Relaxed structures from a DFT study of interstitial H in amorphous In2O3

They can include metastable forms and reference structures, such as a clean host or a free molecule. Learned potentials proposed many of the starting structures, and made any amorphous part.

A periodic cell (1 H, 72 In and 108 O atoms, charge +1), relaxed in r2SCAN:
181
Lattice="13.4333 0 0 0 13.4333 0 0 0 13.4333" pbc="T T T"
In 13.075 8.049 0.015
In 9.876 6.714 0.145
O 11.943 0.332 0.179
In 9.741 10.071 0.196
In 1.989 10.778 0.2
O 6.806 3.067 0.286
O 5.555 7.425 0.349
In 7.538 1.156 0.371
O 1.054 3.985 0.41
O 3.955 4.697 0.73
In 12.53 4.771 0.822
In 12.591 11.796 0.912
O 3.024 12.392 0.95
O 11.118 8.409 1.011
O 0.46 9.626 1.136
O 5.982 13.379 1.322
In 2.717 2.893 1.412
In 7.966 4.413 1.355
O 1.095 1.408 1.475
In 7.263 8.338 1.465
O 6.057 10.121 1.456
O 3.399 9.616 1.571
In 10.547 1.11 1.658
O 12.028 2.843 1.685
O 8.415 6.561 1.747
In 7.474 11.792 1.783
O 10.871 5.415 1.94
O 0.071 6.532 1.911
O 8.645 9.922 2.007
In 4.869 6.225 2.07
In 1.88 8.251 2.085
O 8.606 0.274 2.174
O 10.972 11.651 2.292
O 9.177 2.994 2.406
O 6.368 4.911 2.64
O 0.34 12.162 2.598
In 2.096 13.228 2.638
In 11.54 7.215 2.732
O 3.551 1.445 2.774
O 2.967 6.606 2.813
In 4.68 10.447 3.087
In 13.408 2.158 3.212
O 1.801 3.555 3.209
In 5.279 0.388 3.348
O 6.273 7.665 3.28
O 6.417 2.128 3.407
O 11.644 0.889 3.489
In 10.722 3.887 3.543
In 1.167 5.544 3.469
In 10.155 10.063 3.463
O 6.314 11.868 3.597
O 3.592 12.156 3.83
In 8.336 1.594 3.936
O 9.968 7.963 3.924
In 8.117 6.738 4.03
O 1.368 8.834 4.031
In 12.243 12.392 4.027
O 12.708 3.888 4.282
O 1.231 0.912 4.468
In 6.048 3.959 4.478
O 12.505 6.96 4.515
In 2.99 2.35 4.633
O 11.923 10.421 4.57
O 9.549 5.255 4.716
O 4.666 9.401 4.882
O 9.025 10.765 4.999
O 9.876 2.534 5.079
O 4.116 4.065 5.127
In 12.999 8.866 5.218
O 4.559 0.948 5.42
O 1.439 5.611 5.443
O 6.722 5.762 5.436
O 7.867 0.252 5.472
In 7.27 11.72 5.453
In 5.822 7.765 5.636
In 2.727 8.835 5.56
In 10.803 6.64 5.803
O 7.149 2.931 5.944
O 7.99 7.993 5.932
In 3.646 12.322 5.951
O 12.318 13.066 6.142
In 0.188 4.111 6.286
In 10.909 1.439 6.475
O 1.983 2.795 6.452
In 8.642 4.135 6.535
In 3.18 5.257 6.532
O 3.789 7.287 6.524
In 0.639 0.77 6.58
In 6.377 1.092 6.686
O 11.234 8.495 6.687
In 9.293 9.544 6.68
O 2.597 10.623 6.65
O 5.556 12.14 6.737
O 0.834 8.54 6.8
O 12.258 5.548 6.951
O 12.721 2.355 7.076
O 2.481 0.039 7.229
O 9.541 5.844 7.387
O 7.761 10.926 7.367
O 9.978 3.038 7.849
O 6.01 8.027 7.84
In 3.216 1.841 7.859
O 1.482 5.218 7.926
In 0.34 6.911 7.995
In 7.779 6.924 8.025
O 10.335 0.198 8.075
O 10.414 10.845 8.112
O 5.216 2.122 8.155
In 1.473 10.052 8.318
In 12.005 12.231 8.306
In 5.987 10.774 8.406
O 7.567 0.647 8.509
In 11.053 4.798 8.52
O 4.058 5.206 8.545
O 7.359 4.831 8.594
O 9.106 8.441 8.611
In 4.139 7.683 8.734
O 0.144 0.276 8.752
In 8.861 12.08 8.793
In 11.228 8.818 8.857
O 12.893 10.269 8.917
O 2.016 8.11 9.095
In 5.575 4.015 9.281
O 12.185 6.944 9.33
In 9.334 1.622 9.357
O 2.095 2.608 9.414
O 4.495 9.775 9.381
O 12.842 4.108 9.508
In 12.999 2.09 9.633
In 2.259 4.756 9.768
O 1.916 11.352 9.838
O 5.539 12.388 9.781
In 6.146 0.946 10.028
O 7.688 10.648 10.059
O 7.614 6.988 10.448
O 10.337 4.965 10.498
O 12.114 12.417 10.519
O 11.093 1.703 10.637
O 4.975 2.505 10.706
O 8.354 2.857 10.731
In 8.206 4.97 10.687
In 8.571 8.843 10.693
In 3.82 11.398 10.655
O 8.967 13.087 10.661
O 3.925 7.069 10.79
H 5.572 9.316 10.793
In 0.883 12.872 10.792
O 10.636 9.257 10.86
In 12.447 5.544 11.013
O 1.129 5.971 11.117
In 2.044 8.078 11.244
In 12.387 10.451 11.198
In 2.824 1.983 11.305
O 6.1 4.91 11.326
O 3.074 13.327 11.386
O 0.669 1.478 11.47
O 3.126 4.114 11.579
O 0.095 8.799 11.587
O 6.076 9.036 11.595
In 7.111 11.924 11.609
In 5.808 6.936 11.674
In 10.677 13.287 11.884
In 10.14 3.172 11.983
O 6.431 0.467 12.096
O 3.051 9.797 12.09
O 5.142 11.467 12.403
O 12.129 3.662 12.466
In 5.12 3.561 12.643
O 0.457 11.709 12.564
O 11.193 11.226 12.83
O 9.008 4.889 12.906
O 11.922 6.376 12.855
O 8.645 8.388 12.914
In 2.274 5.436 12.966
O 9.556 1.448 13.165
In 4.479 13.337 13.217
O 3.78 1.948 13.251
In 13.251 2 13.332
In 4.8 9.544 13.301
O 8.319 11.673 13.281
O 1.856 7.418 13.392

A periodic cell (1 H, 72 In and 108 O atoms, charge +1), relaxed in HSE06:
181
Lattice="13.4333 0 0 0 13.4333 0 0 0 13.4333" pbc="T T T"
In 13.098 8.036 0.026
O 11.935 0.345 0.161
In 9.892 6.728 0.156
In 1.99 10.775 0.198
In 7.543 1.155 0.343
O 6.82 3.062 0.28
O 5.574 7.44 0.331
In 9.774 10.12 0.291
O 1.061 3.978 0.402
O 3.95 4.689 0.708
In 12.544 4.769 0.825
In 12.585 11.831 0.89
O 3.01 12.395 0.942
O 11.152 8.381 1.032
O 0.508 9.594 1.137
In 7.976 4.416 1.341
O 5.983 13.402 1.323
In 2.717 2.872 1.399
In 7.287 8.35 1.443
O 1.096 1.404 1.467
O 6.055 10.13 1.459
In 10.542 1.166 1.622
O 3.414 9.627 1.575
O 12.045 2.838 1.668
O 8.422 6.551 1.728
In 7.449 11.801 1.788
O 0.097 6.497 1.947
O 10.899 5.406 1.955
In 4.917 6.236 2.032
O 8.626 9.939 2.046
In 1.909 8.264 2.088
O 8.616 0.286 2.156
O 10.982 11.535 2.254
O 9.189 3.005 2.409
O 6.354 4.877 2.604
O 0.326 12.177 2.578
In 2.097 13.22 2.635
In 11.554 7.196 2.747
O 3.55 1.435 2.779
O 3.022 6.626 2.771
In 4.694 10.439 3.099
In 13.395 2.132 3.198
O 1.808 3.538 3.187
O 6.302 7.667 3.216
In 5.28 0.399 3.358
O 11.629 0.847 3.427
In 1.295 5.537 3.418
O 6.426 2.126 3.471
In 10.717 3.898 3.549
In 10.13 10.044 3.512
O 6.312 11.886 3.606
O 3.585 12.14 3.832
In 8.349 1.569 3.9
O 9.951 7.954 3.906
In 8.108 6.767 4.026
O 1.372 8.79 4.043
In 12.229 12.373 3.999
O 12.664 3.8 4.301
O 1.226 0.917 4.451
In 6.037 3.985 4.472
O 12.456 6.988 4.548
In 2.984 2.347 4.629
O 11.916 10.425 4.585
O 9.546 5.261 4.716
O 4.649 9.338 4.855
O 8.994 10.761 5.032
O 9.855 2.508 5.09
O 4.106 4.061 5.126
In 12.995 8.87 5.219
O 4.563 0.944 5.425
O 1.439 5.571 5.399
O 6.67 5.812 5.357
O 7.825 0.29 5.473
In 7.264 11.755 5.473
In 2.716 8.834 5.574
In 5.807 7.752 5.666
In 10.783 6.651 5.825
O 7.972 7.995 5.948
In 3.629 12.318 5.946
O 7.108 3.031 6.006
O 12.304 13.083 6.117
In 0.165 4.115 6.251
O 1.979 2.797 6.438
In 10.924 1.434 6.488
In 8.73 4.085 6.478
In 3.161 5.249 6.532
O 3.75 7.283 6.548
In 0.622 0.774 6.56
O 2.577 10.617 6.65
In 6.377 1.18 6.679
O 11.187 8.506 6.693
In 9.248 9.548 6.715
O 5.522 12.068 6.707
O 0.805 8.54 6.809
O 12.239 5.538 6.954
O 12.727 2.356 7.055
O 2.46 0.052 7.19
O 9.523 5.808 7.382
O 7.755 10.969 7.4
In 3.196 1.842 7.84
O 5.992 7.935 7.846
O 9.998 3.026 7.851
O 1.46 5.226 7.906
In 0.336 6.913 7.997
In 7.783 6.901 8.047
O 10.329 0.198 8.077
O 10.408 10.852 8.123
O 5.183 2.113 8.168
In 1.459 10.06 8.322
In 11.997 12.236 8.315
In 5.977 10.833 8.414
O 7.553 0.684 8.518
In 11.055 4.788 8.526
O 4.016 5.146 8.542
O 9.085 8.434 8.625
O 0.122 0.278 8.743
O 7.332 4.864 8.674
In 4.126 7.706 8.74
In 11.223 8.822 8.839
In 8.874 12.078 8.823
O 12.888 10.283 8.906
O 2.015 8.138 9.104
In 5.558 4.026 9.299
O 12.196 6.959 9.324
In 9.331 1.622 9.362
O 2.096 2.583 9.412
O 4.526 9.789 9.377
O 12.833 4.093 9.524
In 13.004 2.08 9.645
In 2.224 4.722 9.743
O 1.929 11.367 9.829
O 5.519 12.4 9.784
In 6.13 0.94 10.024
O 7.706 10.663 10.099
O 10.347 4.985 10.492
O 7.647 7.004 10.524
O 12.133 12.403 10.526
O 11.101 1.7 10.63
O 4.999 2.509 10.716
O 8.404 2.881 10.737
In 8.205 4.979 10.714
In 8.596 8.857 10.716
In 3.82 11.392 10.663
O 8.988 13.1 10.661
O 3.938 7.094 10.776
H 5.581 9.327 10.8
O 10.654 9.251 10.822
In 0.886 12.861 10.8
In 12.447 5.557 11.005
O 1.13 5.961 11.091
In 12.375 10.436 11.197
In 2.837 1.974 11.297
In 2.046 8.071 11.25
O 6.093 4.923 11.355
O 3.079 13.326 11.391
O 0.676 1.462 11.47
O 3.11 4.096 11.553
O 0.111 8.817 11.615
O 6.067 9.048 11.607
In 7.117 11.917 11.638
In 5.81 6.95 11.666
In 10.699 13.3 11.863
In 10.16 3.185 11.971
O 6.444 0.453 12.085
O 3.056 9.794 12.1
O 5.14 11.475 12.404
O 12.135 3.658 12.473
O 0.461 11.707 12.576
In 5.125 3.562 12.651
O 11.191 11.228 12.817
O 9.038 4.9 12.913
In 2.273 5.411 12.94
O 11.945 6.37 12.86
O 8.703 8.439 12.952
O 9.557 1.467 13.154
O 3.788 1.944 13.244
In 4.476 13.333 13.225
In 13.261 2.004 13.325
In 4.805 9.556 13.308
O 8.312 11.678 13.31
O 1.855 7.382 13.378

A periodic cell (1 H, 72 In and 108 O atoms, charge -1), relaxed in r2SCAN:
181
Lattice="13.4333 0 0 0 13.4333 0 0 0 13.4333" pbc="T T T"
In 13.081 8.066 0.01
O 11.931 0.385 0.133
In 1.969 10.764 0.168
In 7.559 1.04 0.27
O 6.827 2.988 0.25
In 9.928 6.74 0.272
O 1.082 3.952 0.43
O 5.558 7.406 0.408
In 9.791 10.228 0.43
O 3.971 4.626 0.723
In 12.57 4.791 0.851
In 12.537 11.871 0.876
O 2.957 12.385 0.968
O 11.189 8.398 1.103
O 0.501 9.583 1.138
In 7.959 4.378 1.308
In 2.759 2.831 1.396
O 5.999 13.38 1.412
O 1.109 1.383 1.453
In 7.244 8.356 1.456
O 6.017 10.153 1.466
In 10.522 1.224 1.621
O 3.381 9.599 1.564
O 12.036 2.881 1.694
O 8.4 6.553 1.789
In 7.467 11.796 1.913
O 10.921 5.461 2.003
In 4.876 6.191 2.037
O 0.139 6.478 1.976
In 1.89 8.208 2.075
O 10.873 11.35 2.071
O 8.631 0.301 2.192
O 8.556 9.891 2.164
O 9.191 3.044 2.402
O 6.372 4.894 2.602
O 0.328 12.078 2.562
In 2.065 13.201 2.654
O 3.561 1.401 2.796
O 3.02 6.595 2.836
In 11.647 7.246 2.799
In 4.665 10.43 3.09
In 13.416 2.148 3.183
O 1.841 3.487 3.211
O 11.759 0.736 3.267
O 6.315 7.65 3.339
In 5.296 0.359 3.432
O 6.394 2.126 3.415
In 1.273 5.481 3.477
In 10.733 3.92 3.583
In 10.12 10.047 3.568
O 6.31 11.841 3.69
O 3.578 12.133 3.801
In 8.329 1.618 3.952
In 8.166 6.738 4.016
O 9.994 7.947 3.989
O 1.355 8.79 4.016
In 12.387 12.413 4.104
O 12.746 3.864 4.293
O 1.179 0.851 4.437
In 6.056 3.967 4.431
O 12.537 7.006 4.597
O 11.931 10.471 4.573
In 3.008 2.29 4.69
O 9.565 5.256 4.798
O 4.606 9.335 4.85
O 10.07 2.325 4.874
O 4.118 4.064 5.061
O 9.021 10.839 5.098
In 13.033 8.93 5.267
O 7.717 0.314 5.508
O 4.586 0.872 5.457
O 1.518 5.572 5.452
O 6.781 5.743 5.465
In 5.841 7.771 5.595
In 2.705 8.739 5.557
In 7.241 11.767 5.593
O 7.347 2.988 5.785
In 10.826 6.679 5.843
In 3.577 12.215 5.916
O 7.946 8.056 6.022
O 12.325 13.106 6.156
In 0.227 4.09 6.29
In 10.85 1.523 6.55
O 1.974 2.689 6.482
O 3.875 7.23 6.517
O 2.362 10.601 6.48
In 0.632 0.826 6.589
In 3.249 5.168 6.582
In 6.343 1.371 6.7
In 8.429 4.432 6.671
O 11.251 8.567 6.681
O 5.424 11.772 6.672
O 0.869 8.467 6.807
In 9.302 9.623 6.773
O 12.259 5.516 6.937
O 12.684 2.395 7.146
O 2.416 13.389 7.123
O 9.56 6.007 7.468
O 7.755 10.964 7.55
O 5.024 2.623 7.798
O 9.851 3.136 7.795
O 1.502 5.141 7.901
In 3.241 1.593 8.048
In 0.374 6.85 7.983
O 5.989 8.24 7.971
O 10.263 0.236 8.066
In 7.802 7.125 8.155
O 10.471 10.889 8.158
In 5.84 10.46 8.269
In 12.023 12.277 8.276
In 1.63 10.041 8.368
O 7.332 0.856 8.528
In 11.037 4.816 8.521
O 7.317 5.007 8.575
O 4.047 5.35 8.627
In 4.068 7.644 8.749
O 9.188 8.564 8.678
O 0.14 0.305 8.75
In 11.345 8.845 8.836
O 12.993 10.301 8.894
O 3.956 9.851 8.975
In 8.887 12.037 8.973
O 1.936 7.993 9.123
In 9.232 1.68 9.344
In 5.578 4.074 9.279
O 12.217 6.935 9.291
O 1.989 2.614 9.408
O 12.83 4.175 9.519
In 13.051 2.158 9.609
O 3.861 0.428 9.766
In 2.224 4.691 9.769
O 1.89 11.449 9.904
O 5.821 11.876 9.876
In 5.962 0.666 10.084
O 10.35 5.068 10.51
O 7.714 7.096 10.465
O 8.31 10.726 10.502
O 12.085 12.417 10.484
O 11.127 1.779 10.579
In 3.824 11.375 10.556
O 8.967 13.357 10.591
O 5.233 2.578 10.685
O 8.426 3.002 10.744
In 8.208 5.064 10.771
O 4.002 7.203 10.838
In 0.767 12.902 10.799
In 8.826 8.822 10.879
O 10.894 9.026 10.891
In 12.443 5.617 11.011
O 1.155 5.927 11.134
In 2.944 1.824 11.177
In 12.405 10.452 11.202
In 2.058 8.031 11.269
O 6.125 5.102 11.387
O 0.701 1.484 11.461
O 3.169 4.03 11.539
O 0.159 8.822 11.612
In 5.904 7.19 11.662
O 6.252 9.25 11.848
In 6.915 11.494 11.784
H 2.687 13.258 11.812
In 10.657 13.348 11.823
In 10.192 3.223 11.938
O 6.371 0.254 12.12
O 3.008 9.769 12.058
O 4.856 11.523 12.441
O 12.16 3.694 12.482
In 5.177 3.589 12.577
O 0.401 11.698 12.578
O 11.124 11.288 12.731
O 9.051 4.942 12.941
In 2.311 5.362 12.938
O 11.959 6.381 12.893
O 9.557 1.496 13.134
O 8.793 8.45 13.063
O 3.812 1.899 13.172
In 13.286 2.025 13.309
In 4.749 9.522 13.299
O 1.875 7.339 13.406
O 8.253 11.745 13.409
In 4.498 13.34 13.386

A periodic cell (1 H, 72 In and 108 O atoms, charge -1), relaxed in HSE06:
181
Lattice="13.4333 0 0 0 13.4333 0 0 0 13.4333" pbc="T T T"
In 13.103 8.033 0.027
O 11.917 0.399 0.12
In 1.953 10.756 0.198
In 7.55 1.047 0.258
O 6.826 2.991 0.251
In 9.936 6.74 0.282
O 1.078 3.93 0.417
O 5.572 7.412 0.437
In 9.779 10.238 0.424
O 3.955 4.595 0.693
In 12.562 4.773 0.849
In 12.507 11.91 0.876
O 2.945 12.386 0.964
O 11.219 8.347 1.11
O 0.541 9.525 1.154
In 7.963 4.379 1.304
O 1.104 1.375 1.449
In 2.751 2.802 1.379
O 5.989 13.392 1.402
In 7.245 8.351 1.511
O 6.009 10.141 1.516
In 10.508 1.242 1.611
O 3.383 9.608 1.592
O 12.039 2.865 1.691
O 8.406 6.548 1.788
In 7.444 11.795 1.902
O 10.931 5.439 2.015
In 4.87 6.143 1.98
O 0.147 6.428 1.998
O 10.871 11.294 2.034
In 1.916 8.2 2.092
O 8.623 0.309 2.177
O 8.553 9.9 2.159
O 9.188 3.054 2.41
O 0.325 12.076 2.544
O 6.354 4.88 2.584
In 2.064 13.194 2.654
O 3.555 1.393 2.798
O 3.045 6.578 2.799
In 11.651 7.214 2.809
In 4.66 10.444 3.12
O 11.764 0.691 3.22
In 13.402 2.126 3.176
O 1.847 3.464 3.192
In 5.299 0.376 3.429
O 6.4 2.132 3.441
In 1.335 5.454 3.443
O 6.379 7.649 3.38
In 10.724 3.912 3.6
In 10.119 10.051 3.566
O 6.309 11.872 3.687
O 3.561 12.127 3.821
In 8.326 1.605 3.945
In 8.2 6.75 4.037
O 10.001 7.959 3.975
O 1.377 8.761 4.035
In 12.428 12.418 4.121
O 12.721 3.806 4.304
O 1.162 0.838 4.424
In 6.058 3.982 4.429
O 11.947 10.475 4.549
O 12.514 7.026 4.613
In 3.007 2.29 4.687
O 9.588 5.268 4.811
O 4.602 9.296 4.828
O 10.073 2.281 4.855
O 4.123 4.06 5.067
O 9 10.819 5.095
In 13.037 8.932 5.253
O 4.594 0.875 5.447
O 1.516 5.535 5.417
O 7.693 0.331 5.513
O 6.797 5.743 5.457
In 5.859 7.771 5.593
In 2.714 8.757 5.578
In 7.245 11.787 5.592
O 7.343 3.017 5.794
In 10.834 6.687 5.869
In 3.582 12.232 5.931
O 7.952 8.051 6.047
O 12.353 13.095 6.16
In 0.209 4.097 6.272
O 1.955 2.691 6.458
O 3.876 7.233 6.517
O 2.394 10.601 6.516
In 0.628 0.837 6.587
In 10.843 1.549 6.561
In 3.239 5.186 6.563
O 5.42 11.711 6.639
In 6.337 1.41 6.698
In 8.408 4.462 6.681
O 11.238 8.582 6.678
O 0.857 8.477 6.805
In 9.293 9.628 6.775
O 12.254 5.513 6.955
O 12.68 2.397 7.127
O 2.426 13.431 7.103
O 9.556 6.008 7.477
O 7.756 10.991 7.554
O 4.996 2.649 7.769
O 9.833 3.142 7.791
O 1.501 5.166 7.884
In 3.211 1.641 8.046
In 0.377 6.864 7.985
O 5.993 8.244 7.969
O 10.266 0.25 8.056
O 10.485 10.906 8.146
In 7.809 7.149 8.174
In 5.845 10.475 8.278
In 12.032 12.297 8.286
In 1.621 10.042 8.376
O 7.288 0.913 8.545
In 11.016 4.8 8.522
O 7.306 5.038 8.582
O 4.042 5.349 8.614
In 4.077 7.647 8.748
O 9.201 8.578 8.676
O 0.141 0.319 8.754
In 11.361 8.872 8.818
O 13.001 10.324 8.888
O 3.986 9.826 8.995
In 8.913 11.998 8.99
O 1.942 8.01 9.128
In 5.582 4.079 9.238
In 9.214 1.669 9.339
O 12.241 6.975 9.292
O 1.947 2.649 9.402
O 12.787 4.166 9.525
In 13.052 2.158 9.624
In 2.232 4.708 9.745
O 3.837 0.548 9.767
O 1.921 11.438 9.91
O 5.752 11.89 9.888
In 5.92 0.677 10.089
O 10.347 5.099 10.504
O 7.723 7.116 10.475
O 8.223 10.691 10.466
O 12.125 12.415 10.494
O 11.126 1.773 10.573
In 3.822 11.25 10.612
O 9.002 13.33 10.568
O 5.316 2.631 10.672
O 8.47 3.03 10.726
In 8.207 5.081 10.795
O 4.008 7.213 10.828
In 0.799 12.887 10.809
In 8.852 8.827 10.875
O 10.899 9.08 10.853
In 12.435 5.637 10.989
O 1.155 5.914 11.111
In 2.904 1.853 11.174
In 12.414 10.456 11.227
In 2.056 8.015 11.277
O 6.151 5.14 11.444
O 0.701 1.472 11.467
O 3.173 4.025 11.511
O 0.165 8.826 11.643
In 5.901 7.209 11.671
In 6.888 11.489 11.782
H 2.67 13.226 11.787
In 10.682 13.362 11.801
In 10.2 3.225 11.928
O 6.209 9.252 11.886
O 6.368 0.247 12.112
O 3.002 9.742 12.105
O 12.15 3.672 12.494
O 4.85 11.512 12.47
In 5.191 3.59 12.557
O 0.393 11.685 12.605
O 11.106 11.307 12.722
In 2.293 5.327 12.915
O 11.978 6.36 12.887
O 9.066 4.944 12.951
O 8.839 8.458 13.047
O 9.547 1.497 13.127
O 3.804 1.886 13.144
In 13.282 2.02 13.311
O 1.877 7.293 13.398
In 4.749 9.521 13.353
O 8.214 11.713 13.405
In 4.488 13.335 13.383

A periodic cell (72 In and 108 O atoms), relaxed in r2SCAN:
180
Lattice="13.4333 0 0 0 13.4333 0 0 0 13.4333" pbc="T T T"
In 13.091 8.091 0.006
O 11.973 0.366 0.131
In 2.008 10.81 0.097
In 7.617 1.073 0.201
In 9.933 6.756 0.22
O 6.848 3.002 0.267
O 1.119 3.986 0.413
O 5.563 7.429 0.375
In 9.826 10.23 0.377
O 3.995 4.662 0.75
In 12.583 4.792 0.823
In 12.607 11.827 0.839
O 2.906 12.539 0.782
O 11.196 8.413 1.08
O 0.504 9.673 1.077
In 7.996 4.389 1.318
In 2.77 2.887 1.426
In 7.27 8.374 1.401
O 6.045 10.177 1.431
O 6.06 13.428 1.382
O 1.128 1.434 1.471
O 3.391 9.699 1.52
In 10.569 1.219 1.594
O 12.076 2.873 1.661
O 8.417 6.574 1.752
In 7.503 11.812 1.844
O 0.146 6.51 1.934
O 10.929 5.442 1.978
In 1.92 8.281 2.036
O 8.677 0.281 2.142
In 4.933 6.232 2.055
O 8.588 9.914 2.098
O 10.92 11.387 2.057
O 9.229 3.017 2.378
O 0.341 12.152 2.543
O 6.418 4.907 2.632
In 2.1 13.238 2.592
O 3.588 1.444 2.786
O 3.044 6.653 2.801
In 11.637 7.229 2.769
In 4.712 10.446 3.067
In 13.427 2.171 3.192
O 1.844 3.537 3.234
O 11.708 0.809 3.341
O 6.31 7.681 3.284
In 5.32 0.399 3.401
O 6.452 2.146 3.441
In 1.297 5.55 3.45
In 10.146 10.04 3.512
In 10.725 3.92 3.583
O 6.332 11.871 3.629
O 3.599 12.156 3.733
In 8.372 1.561 3.894
O 9.999 7.947 3.949
In 8.152 6.745 3.992
O 1.363 8.797 3.976
In 12.339 12.421 4.044
O 12.71 3.836 4.317
O 1.221 0.881 4.426
In 6.072 3.964 4.468
O 11.947 10.474 4.534
O 12.541 6.996 4.565
In 3.009 2.299 4.709
O 9.545 5.262 4.77
O 4.641 9.379 4.841
O 9.941 2.437 4.965
O 9.047 10.837 5.032
O 4.136 4.039 5.124
In 13.03 8.925 5.227
O 4.581 0.876 5.417
O 1.503 5.576 5.43
O 6.766 5.771 5.441
O 7.769 0.302 5.478
In 2.721 8.783 5.513
In 7.261 11.753 5.513
In 5.854 7.791 5.586
In 10.816 6.678 5.814
In 3.602 12.261 5.871
O 7.138 3.001 6.004
O 7.966 8.055 5.961
O 12.322 13.115 6.127
In 0.225 4.102 6.288
O 2.39 10.641 6.433
In 0.63 0.826 6.539
In 10.85 1.55 6.539
O 1.978 2.67 6.529
O 3.866 7.266 6.492
In 3.235 5.219 6.553
O 11.26 8.565 6.644
In 6.34 1.203 6.728
In 8.469 4.348 6.655
In 9.304 9.618 6.716
O 5.462 11.915 6.67
O 0.885 8.499 6.759
O 12.258 5.536 6.927
O 12.688 2.404 7.136
O 2.407 13.354 7.157
O 9.546 5.975 7.431
O 7.752 10.956 7.438
O 9.87 3.124 7.835
O 1.516 5.207 7.895
In 0.354 6.894 7.942
O 6.011 8.248 7.911
O 10.276 0.253 8.049
In 7.8 7.095 8.112
O 10.431 10.906 8.115
In 3.089 1.537 8.18
O 5.06 2.156 8.151
In 11.993 12.283 8.219
In 1.622 10.066 8.301
In 5.886 10.517 8.252
In 11.029 4.837 8.514
O 7.401 0.681 8.57
O 7.326 4.969 8.586
O 4.102 5.285 8.563
O 9.183 8.544 8.62
O 0.156 0.358 8.723
In 4.091 7.692 8.696
In 11.316 8.879 8.798
O 12.987 10.33 8.826
O 3.999 9.876 8.914
In 8.831 12.106 8.874
O 1.947 8.033 9.079
In 5.606 4.024 9.279
O 12.218 6.989 9.275
In 9.243 1.649 9.38
O 1.957 2.737 9.451
O 12.825 4.22 9.5
In 13.058 2.21 9.581
In 2.288 4.831 9.759
O 5.704 12.007 9.795
O 1.875 11.402 9.908
In 5.808 0.728 10.009
O 3.553 0.356 10.216
O 8.031 10.687 10.227
O 7.707 7.106 10.424
O 12.089 12.42 10.421
O 10.36 5.093 10.508
In 3.822 11.332 10.529
O 11.171 1.783 10.575
O 9.036 13.278 10.614
O 5.177 2.61 10.746
O 8.445 3.001 10.748
In 0.748 12.918 10.656
In 8.219 5.075 10.757
O 3.99 7.189 10.761
In 8.763 8.881 10.804
O 10.83 9.138 10.835
In 12.459 5.669 10.984
O 1.165 5.984 11.142
In 12.431 10.466 11.145
In 2.054 8.064 11.22
In 2.889 2.067 11.265
O 6.146 5.113 11.389
O 0.802 1.419 11.5
O 3.215 4.181 11.555
In 5.893 7.202 11.617
O 0.141 8.822 11.585
In 6.925 11.595 11.689
O 6.236 9.265 11.788
In 10.717 13.345 11.816
In 10.232 3.249 11.92
O 3.044 9.775 12.013
O 6.395 0.312 12.057
O 4.863 11.571 12.405
O 12.212 3.689 12.453
O 0.468 11.763 12.482
In 5.209 3.651 12.621
O 11.195 11.278 12.716
O 9.072 4.938 12.931
O 11.971 6.397 12.876
In 2.326 5.443 12.979
O 8.803 8.471 13
O 9.612 1.512 13.108
O 3.794 1.929 13.185
In 13.309 2.015 13.312
In 4.786 9.555 13.268
O 8.273 11.735 13.318
O 1.892 7.421 13.397
In 4.59 13.404 13.356
